Relaxed structures: Fm-3m ZrN(100) on Fm-3m Ni(100)

5 cells of ZrN(100) on 9 of Ni(100), with [031] along [011]; the film is strained by +1.6% and +1.6% in the plane and −0.3% along its normal. The learned potential PET-MAD placed the film on the substrate, for up to three pairs of terminations. DFT then relaxed up to 6 Å on each side of the interface, with the rest of the substrate held and the rest of the film rigid, and the same atoms of each slab alone.

The interface (30 N, 63 Ni and 30 Zr atoms), relaxed in r2SCAN+rVV10:
123
Lattice="7.3588 0 0 0 7.3588 0 0 0 38.4" pbc="T T F"
Ni 0 0 7.083
Ni 2.453 0 7.083
Ni 4.906 0 7.083
Ni 0 2.453 7.083
Ni 2.453 2.453 7.083
Ni 4.906 2.453 7.083
Ni 0 4.906 7.083
Ni 2.453 4.906 7.083
Ni 4.906 4.906 7.083
Ni 1.226 1.226 8.818
Ni 3.679 1.226 8.818
Ni 6.132 1.226 8.818
Ni 1.226 3.679 8.818
Ni 3.679 3.679 8.818
Ni 6.132 3.679 8.818
Ni 1.226 6.132 8.818
Ni 3.679 6.132 8.818
Ni 6.132 6.132 8.818
Ni 0 0 10.552
Ni 2.453 0 10.552
Ni 4.906 0 10.552
Ni 0 2.453 10.552
Ni 2.453 2.453 10.552
Ni 4.906 2.453 10.552
Ni 0 4.906 10.552
Ni 2.453 4.906 10.552
Ni 4.906 4.906 10.552
Ni 1.226 1.226 12.287
Ni 3.679 1.226 12.287
Ni 6.132 1.226 12.287
Ni 1.226 3.679 12.287
Ni 3.679 3.679 12.287
Ni 6.132 3.679 12.287
Ni 1.226 6.132 12.287
Ni 3.679 6.132 12.287
Ni 6.132 6.132 12.287
Ni 0.001 0.006 14.024
Ni 4.91 2.438 14.013
Ni 0.005 2.464 14.015
Ni 2.456 2.451 14.025
Ni 0.014 4.905 14.024
Ni 2.468 4.903 14.014
Ni 4.912 4.892 14.021
Ni 2.443 7.357 14.014
Ni 4.899 7.352 14.021
Ni 3.659 1.167 15.747
Ni 3.743 3.644 15.749
Ni 6.137 6.123 15.691
Ni 1.182 1.252 15.752
Ni 6.099 1.276 15.77
Ni 6.183 3.616 15.782
Ni 1.266 3.728 15.755
Ni 3.63 6.084 15.774
Ni 1.289 6.168 15.777
Ni 2.474 2.441 17.242
Ni 7.275 0.049 17.345
Ni 4.86 7.258 17.348
Ni 5.008 4.844 17.36
Ni 0.061 4.994 17.359
Ni 2.257 0.062 17.802
Ni 4.857 2.231 17.791
Ni 0.111 2.653 17.8
Ni 2.674 4.809 17.783
Zr 6.85 0.912 19.682
Zr 2.517 2.416 19.665
Zr 5.53 3.922 19.681
Zr 1.002 5.431 19.688
Zr 4.012 6.75 19.676
N 1.825 0.198 19.789
N 4.727 1.732 19.783
N 0.292 3.098 19.788
N 3.191 4.633 19.782
N 6.191 6.096 19.943
Zr 1.786 0.207 22.022
N 6.931 0.946 21.981
Zr 4.718 1.685 22.023
N 2.513 2.413 21.965
Zr 0.307 3.14 22.023
N 5.455 3.88 21.981
Zr 3.242 4.619 22.025
N 1.046 5.354 21.982
N 3.98 6.83 21.98
Zr 6.191 6.092 22.071
N 1.778 0.205 24.312
Zr 6.929 0.941 24.312
N 4.721 1.677 24.312
Zr 2.514 2.413 24.312
N 0.306 3.148 24.312
Zr 5.457 3.884 24.312
N 3.249 4.62 24.312
Zr 1.042 5.356 24.312
N 6.193 6.092 24.312
Zr 3.985 6.828 24.312
Zr 1.778 0.205 26.595
N 6.929 0.941 26.595
Zr 4.721 1.677 26.595
N 2.514 2.413 26.595
Zr 0.306 3.148 26.595
N 5.457 3.884 26.595
Zr 3.249 4.62 26.595
N 1.042 5.356 26.595
Zr 6.193 6.092 26.595
N 3.985 6.828 26.595
N 1.778 0.204 28.895
Zr 6.929 0.94 28.861
N 4.722 1.676 28.895
Zr 2.513 2.412 28.861
N 0.307 3.148 28.895
Zr 5.457 3.883 28.861
N 3.25 4.619 28.895
Zr 1.042 5.355 28.861
N 6.194 6.091 28.895
Zr 3.985 6.827 28.861
Zr 1.778 0.205 31.033
Zr 4.722 1.677 31.033
Zr 0.307 3.149 31.033
Zr 3.25 4.621 31.033
Zr 6.194 6.093 31.033
N 6.931 0.942 31.219
N 2.516 2.413 31.219
N 5.459 3.885 31.219
N 1.044 5.357 31.219
N 3.988 6.829 31.219

The strained slab of Fm-3m ZrN(100) alone (30 N and 30 Zr atoms), relaxed in r2SCAN+rVV10:
60
Lattice="7.3588 0 0 0 7.3588 0 0 0 25.6" pbc="T T F"
N 1.795 0.197 7.079
N 4.739 1.669 7.079
N 0.323 3.14 7.079
N 3.267 4.612 7.079
N 6.211 6.084 7.079
Zr 6.946 0.933 7.218
Zr 2.531 2.404 7.218
Zr 5.475 3.876 7.218
Zr 1.059 5.348 7.218
Zr 4.003 6.819 7.218
N 6.946 0.933 9.345
N 2.531 2.404 9.345
N 5.475 3.876 9.345
N 1.059 5.348 9.345
N 4.003 6.82 9.345
Zr 1.795 0.197 9.418
Zr 4.739 1.669 9.418
Zr 0.323 3.14 9.418
Zr 3.267 4.612 9.418
Zr 6.21 6.084 9.418
N 1.795 0.197 11.659
Zr 6.946 0.933 11.659
N 4.739 1.669 11.659
Zr 2.531 2.404 11.659
N 0.323 3.14 11.659
Zr 5.475 3.876 11.659
N 3.267 4.612 11.659
Zr 1.059 5.348 11.659
N 6.21 6.084 11.659
Zr 4.003 6.82 11.659
Zr 1.795 0.197 13.942
N 6.946 0.933 13.942
Zr 4.739 1.669 13.942
N 2.531 2.404 13.942
Zr 0.323 3.14 13.942
N 5.475 3.876 13.942
Zr 3.267 4.612 13.942
N 1.059 5.348 13.942
Zr 6.21 6.084 13.942
N 4.003 6.82 13.942
N 1.796 0.196 16.241
Zr 6.946 0.932 16.208
N 4.739 1.668 16.241
Zr 2.531 2.404 16.208
N 0.324 3.14 16.241
Zr 5.474 3.876 16.208
N 3.267 4.612 16.241
Zr 1.059 5.347 16.208
N 6.211 6.083 16.241
Zr 4.003 6.819 16.208
Zr 1.796 0.198 18.38
Zr 4.739 1.669 18.38
Zr 0.324 3.141 18.38
Zr 3.268 4.613 18.38
Zr 6.211 6.085 18.38
N 6.949 0.934 18.566
N 2.533 2.405 18.566
N 5.477 3.877 18.566
N 1.061 5.349 18.566
N 4.005 6.821 18.566
